Relaxed structures from a DFT study of MoO(C2H4)F3 adsorbed on Mo(110)

They can include metastable forms and reference structures, such as a clean host or a free molecule. Learned potentials proposed many of the starting structures, and made any amorphous part.

A slab (C2F3H4Mo65O), relaxed in rev-vdW-DF2 with the first 32 atoms held:
75
Lattice="10.9074 0 0 -3.6358 10.2836 0 0 0 25" pbc="T T F"
Mo 0 0 6
Mo 2.727 0 6
Mo 5.454 0 6
Mo 8.181 0 6
Mo -0.909 2.571 6
Mo 1.818 2.571 6
Mo 4.545 2.571 6
Mo 7.272 2.571 6
Mo -1.818 5.142 6
Mo 0.909 5.142 6
Mo 3.636 5.142 6
Mo 6.363 5.142 6
Mo -2.727 7.713 6
Mo 0 7.713 6
Mo 2.727 7.713 6
Mo 5.454 7.713 6
Mo 0.909 1.285 8.226
Mo 3.636 1.285 8.226
Mo 6.363 1.285 8.226
Mo 9.089 1.285 8.226
Mo 0 3.856 8.226
Mo 2.727 3.856 8.226
Mo 5.454 3.856 8.226
Mo 8.181 3.856 8.226
Mo -0.909 6.427 8.226
Mo 1.818 6.427 8.226
Mo 4.545 6.427 8.226
Mo 7.272 6.427 8.226
Mo -1.818 8.998 8.226
Mo 0.909 8.998 8.226
Mo 3.636 8.998 8.226
Mo 6.363 8.998 8.226
Mo 8.197 0.021 10.438
Mo 0.887 5.099 10.432
Mo -2.727 7.714 10.449
Mo -0.003 7.72 10.443
Mo 0.009 0.002 10.471
Mo -0.893 2.573 10.458
Mo 1.831 2.551 10.455
Mo 4.538 2.567 10.461
Mo 7.275 2.575 10.46
Mo 3.614 5.137 10.474
Mo 9.078 5.145 10.456
Mo 6.341 5.154 10.469
Mo 2.728 7.704 10.479
Mo 5.436 7.722 10.482
Mo -0.881 10.269 10.474
Mo 1.845 10.263 10.497
Mo 0.934 1.289 12.614
Mo 3.635 1.319 12.609
Mo 6.323 1.336 12.62
Mo 9.132 1.256 12.61
Mo -0.019 3.83 12.555
Mo 5.523 3.808 12.592
Mo 8.17 3.868 12.59
Mo -0.922 6.416 12.599
Mo 1.679 6.437 12.566
Mo 7.279 6.425 12.599
Mo -1.781 8.984 12.587
Mo 6.444 8.97 12.583
Mo 2.775 3.859 12.674
Mo 3.726 9.088 12.734
Mo 4.582 6.438 12.763
Mo 0.91 8.986 12.77
O 2.89 5.521 13.939
C 7.643 0.471 14.325
H 8.594 1.047 14.607
H 6.787 1.104 14.717
Mo 2.884 7.463 14.675
F 1.156 8.68 14.845
F 4.793 6.691 14.919
C 4.038 9.408 14.986
H 5.014 9.135 15.406
H 3.259 9.345 15.784
F 2.481 7.034 16.501

A slab (C2F3H4Mo65O), relaxed in rev-vdW-DF2 with the first 32 atoms held:
75
Lattice="10.9074 0 0 -3.6358 10.2836 0 0 0 25" pbc="T T F"
Mo 0 0 6
Mo 2.727 0 6
Mo 5.454 0 6
Mo 8.181 0 6
Mo -0.909 2.571 6
Mo 1.818 2.571 6
Mo 4.545 2.571 6
Mo 7.272 2.571 6
Mo -1.818 5.142 6
Mo 0.909 5.142 6
Mo 3.636 5.142 6
Mo 6.363 5.142 6
Mo -2.727 7.713 6
Mo 0 7.713 6
Mo 2.727 7.713 6
Mo 5.454 7.713 6
Mo 0.909 1.285 8.226
Mo 3.636 1.285 8.226
Mo 6.363 1.285 8.226
Mo 9.089 1.285 8.226
Mo 0 3.856 8.226
Mo 2.727 3.856 8.226
Mo 5.454 3.856 8.226
Mo 8.181 3.856 8.226
Mo -0.909 6.427 8.226
Mo 1.818 6.427 8.226
Mo 4.545 6.427 8.226
Mo 7.272 6.427 8.226
Mo -1.818 8.998 8.226
Mo 0.909 8.998 8.226
Mo 3.636 8.998 8.226
Mo 6.363 8.998 8.226
Mo 1.844 2.556 10.448
Mo 0.884 5.1 10.421
Mo 5.472 -0.001 10.482
Mo 8.199 0.014 10.459
Mo 4.542 2.585 10.458
Mo 7.271 2.578 10.462
Mo 9.996 2.558 10.467
Mo 3.624 5.141 10.483
Mo 6.354 5.156 10.473
Mo 9.073 5.152 10.468
Mo -0.021 7.715 10.471
Mo 2.733 7.726 10.452
Mo 5.446 7.726 10.472
Mo 8.177 7.705 10.454
Mo -3.621 10.276 10.476
Mo -0.888 10.276 10.463
Mo -0.009 3.804 12.534
Mo 1.71 6.373 12.507
Mo 0.877 1.331 12.595
Mo 3.603 1.333 12.629
Mo 6.396 1.296 12.587
Mo 9.096 1.286 12.596
Mo 5.535 3.82 12.59
Mo 8.178 3.862 12.604
Mo 7.243 6.444 12.616
Mo -1.758 9.034 12.64
Mo 6.425 8.994 12.598
Mo 2.79 3.839 12.697
Mo 4.528 6.404 12.703
Mo -0.932 6.461 12.651
Mo 0.969 9.01 12.718
Mo 3.677 9.037 12.726
O 3.063 5.58 13.964
C -0.226 9.895 14.374
F 0.604 6.312 14.466
Mo 2.504 7.492 14.602
H 3.446 0.706 14.674
H -1.256 9.537 14.691
F 3.888 8.952 14.887
C 0.853 9.103 15.055
H 1.578 9.743 15.58
H 0.42 8.337 15.714
F 2.683 7.073 16.473

A slab (C2F3H4Mo65O), relaxed in rev-vdW-DF2 with the first 32 atoms held:
75
Lattice="10.9074 0 0 -3.6358 10.2836 0 0 0 25" pbc="T T F"
Mo 0 0 6
Mo 2.727 0 6
Mo 5.454 0 6
Mo 8.181 0 6
Mo -0.909 2.571 6
Mo 1.818 2.571 6
Mo 4.545 2.571 6
Mo 7.272 2.571 6
Mo -1.818 5.142 6
Mo 0.909 5.142 6
Mo 3.636 5.142 6
Mo 6.363 5.142 6
Mo -2.727 7.713 6
Mo 0 7.713 6
Mo 2.727 7.713 6
Mo 5.454 7.713 6
Mo 0.909 1.285 8.226
Mo 3.636 1.285 8.226
Mo 6.363 1.285 8.226
Mo 9.089 1.285 8.226
Mo 0 3.856 8.226
Mo 2.727 3.856 8.226
Mo 5.454 3.856 8.226
Mo 8.181 3.856 8.226
Mo -0.909 6.427 8.226
Mo 1.818 6.427 8.226
Mo 4.545 6.427 8.226
Mo 7.272 6.427 8.226
Mo -1.818 8.998 8.226
Mo 0.909 8.998 8.226
Mo 3.636 8.998 8.226
Mo 6.363 8.998 8.226
Mo -2.687 7.743 10.416
Mo 0.031 7.709 10.448
Mo 5.451 7.715 10.45
Mo 4.538 10.266 10.442
Mo 2.738 0.005 10.464
Mo 10.892 0.006 10.462
Mo 1.807 2.574 10.463
Mo 4.534 2.557 10.45
Mo 7.269 2.574 10.487
Mo 9.977 2.584 10.475
Mo 0.915 5.146 10.47
Mo 3.651 5.135 10.482
Mo 6.357 5.135 10.473
Mo -1.816 5.154 10.476
Mo 2.753 7.689 10.48
Mo 1.821 10.277 10.464
Mo 0.961 1.238 12.601
Mo 3.632 1.244 12.587
Mo 6.365 1.255 12.576
Mo 9.103 1.332 12.631
Mo 0.042 3.767 12.626
Mo 2.682 3.83 12.603
Mo 5.364 3.786 12.65
Mo -0.882 6.394 12.65
Mo 1.783 6.403 12.609
Mo 7.22 6.516 12.558
Mo -1.808 9.004 12.556
Mo 0.916 8.961 12.593
Mo 3.665 8.996 12.588
Mo 6.368 9.025 12.596
Mo 8.143 3.854 12.849
Mo 4.556 6.411 12.782
O 8.562 5.72 13.935
C 9.314 2.929 14.478
H 9.404 1.813 14.675
Mo 6.635 5.327 14.692
H -0.631 3.381 14.834
F 5.374 3.74 14.777
F 4.739 6.237 14.892
C 8.088 3.475 15.162
H 7.417 2.693 15.53
H 8.363 4.205 15.947
F 7.122 6.62 15.999

A slab (C2F3H4Mo65O), relaxed in rev-vdW-DF2 with the first 32 atoms held:
75
Lattice="10.9074 0 0 -3.6358 10.2836 0 0 0 25" pbc="T T F"
Mo 0 0 6
Mo 2.727 0 6
Mo 5.454 0 6
Mo 8.181 0 6
Mo -0.909 2.571 6
Mo 1.818 2.571 6
Mo 4.545 2.571 6
Mo 7.272 2.571 6
Mo -1.818 5.142 6
Mo 0.909 5.142 6
Mo 3.636 5.142 6
Mo 6.363 5.142 6
Mo -2.727 7.713 6
Mo 0 7.713 6
Mo 2.727 7.713 6
Mo 5.454 7.713 6
Mo 0.909 1.285 8.226
Mo 3.636 1.285 8.226
Mo 6.363 1.285 8.226
Mo 9.089 1.285 8.226
Mo 0 3.856 8.226
Mo 2.727 3.856 8.226
Mo 5.454 3.856 8.226
Mo 8.181 3.856 8.226
Mo -0.909 6.427 8.226
Mo 1.818 6.427 8.226
Mo 4.545 6.427 8.226
Mo 7.272 6.427 8.226
Mo -1.818 8.998 8.226
Mo 0.909 8.998 8.226
Mo 3.636 8.998 8.226
Mo 6.363 8.998 8.226
Mo 4.549 2.57 10.445
Mo 3.65 5.19 10.419
Mo 2.72 0.012 10.475
Mo 5.431 0.019 10.477
Mo -0.898 2.569 10.492
Mo 1.807 2.567 10.481
Mo 7.284 2.559 10.464
Mo -1.791 5.124 10.479
Mo 0.934 5.147 10.472
Mo 6.371 5.137 10.454
Mo -2.724 7.704 10.456
Mo 0.006 7.716 10.464
Mo 2.71 7.736 10.453
Mo 5.455 7.726 10.469
Mo 4.534 10.269 10.452
Mo 7.255 10.271 10.46
Mo 4.548 6.436 12.548
Mo 0.913 1.159 12.647
Mo 6.33 1.305 12.574
Mo 9.101 1.279 12.627
Mo 2.828 3.835 12.557
Mo 5.472 3.857 12.592
Mo 8.178 3.883 12.611
Mo -0.988 6.447 12.58
Mo 7.251 6.429 12.613
Mo -1.82 8.957 12.592
Mo 0.902 8.95 12.6
Mo 3.612 8.991 12.597
Mo 6.334 8.986 12.587
Mo 1.753 6.419 12.672
Mo 3.634 1.283 12.787
Mo -0.001 3.803 12.913
O 1.634 4.808 13.95
C 9.334 2.949 14.396
H 9.095 1.866 14.661
Mo 1.93 2.851 14.693
H 8.419 3.536 14.724
F 0.907 1.086 14.772
F 3.445 1.396 14.899
C -0.355 3.396 15.163
H -0.426 4.429 15.532
H -0.135 2.712 15.999
F 2.9 3.763 16.05

A slab (C2F3H4Mo65O), relaxed in rev-vdW-DF2 with the first 32 atoms held:
75
Lattice="10.9074 0 0 -3.6358 10.2836 0 0 0 25" pbc="T T F"
Mo 0 0 6
Mo 2.727 0 6
Mo 5.454 0 6
Mo 8.181 0 6
Mo -0.909 2.571 6
Mo 1.818 2.571 6
Mo 4.545 2.571 6
Mo 7.272 2.571 6
Mo -1.818 5.142 6
Mo 0.909 5.142 6
Mo 3.636 5.142 6
Mo 6.363 5.142 6
Mo -2.727 7.713 6
Mo 0 7.713 6
Mo 2.727 7.713 6
Mo 5.454 7.713 6
Mo 0.909 1.285 8.226
Mo 3.636 1.285 8.226
Mo 6.363 1.285 8.226
Mo 9.089 1.285 8.226
Mo 0 3.856 8.226
Mo 2.727 3.856 8.226
Mo 5.454 3.856 8.226
Mo 8.181 3.856 8.226
Mo -0.909 6.427 8.226
Mo 1.818 6.427 8.226
Mo 4.545 6.427 8.226
Mo 7.272 6.427 8.226
Mo -1.818 8.998 8.226
Mo 0.909 8.998 8.226
Mo 3.636 8.998 8.226
Mo 6.363 8.998 8.226
Mo 3.658 5.184 10.421
Mo 2.709 7.738 10.444
Mo 2.708 0.016 10.481
Mo 5.429 0.015 10.468
Mo -0.886 2.565 10.491
Mo 1.813 2.575 10.479
Mo 4.546 2.576 10.453
Mo 7.277 2.561 10.468
Mo -1.793 5.121 10.48
Mo 0.945 5.139 10.482
Mo 6.376 5.139 10.457
Mo -2.724 7.703 10.457
Mo 0.004 7.712 10.463
Mo 5.453 7.723 10.464
Mo 4.531 10.271 10.452
Mo 7.246 10.264 10.45
Mo 4.56 6.47 12.527
Mo 6.314 1.288 12.576
Mo 9.093 1.262 12.625
Mo 5.499 3.831 12.608
Mo 2.864 3.932 12.584
Mo 8.178 3.874 12.615
Mo -1 6.444 12.574
Mo 7.256 6.43 12.616
Mo 0.904 8.938 12.592
Mo -1.834 8.962 12.594
Mo 3.604 8.999 12.597
Mo 6.34 8.993 12.587
Mo 0.885 1.156 12.695
Mo 3.606 1.268 12.718
Mo 1.751 6.436 12.673
Mo -0.016 3.768 12.864
O 1.533 4.805 13.939
C 9.324 2.938 14.396
Mo 1.897 2.784 14.601
H 9.067 1.86 14.654
F 3.688 3.837 14.681
F 0.847 1.023 14.819
H 8.433 3.532 14.761
F 3.369 1.34 14.868
C -0.328 3.335 15.157
H -0.369 4.369 15.527
H -0.163 2.638 15.996
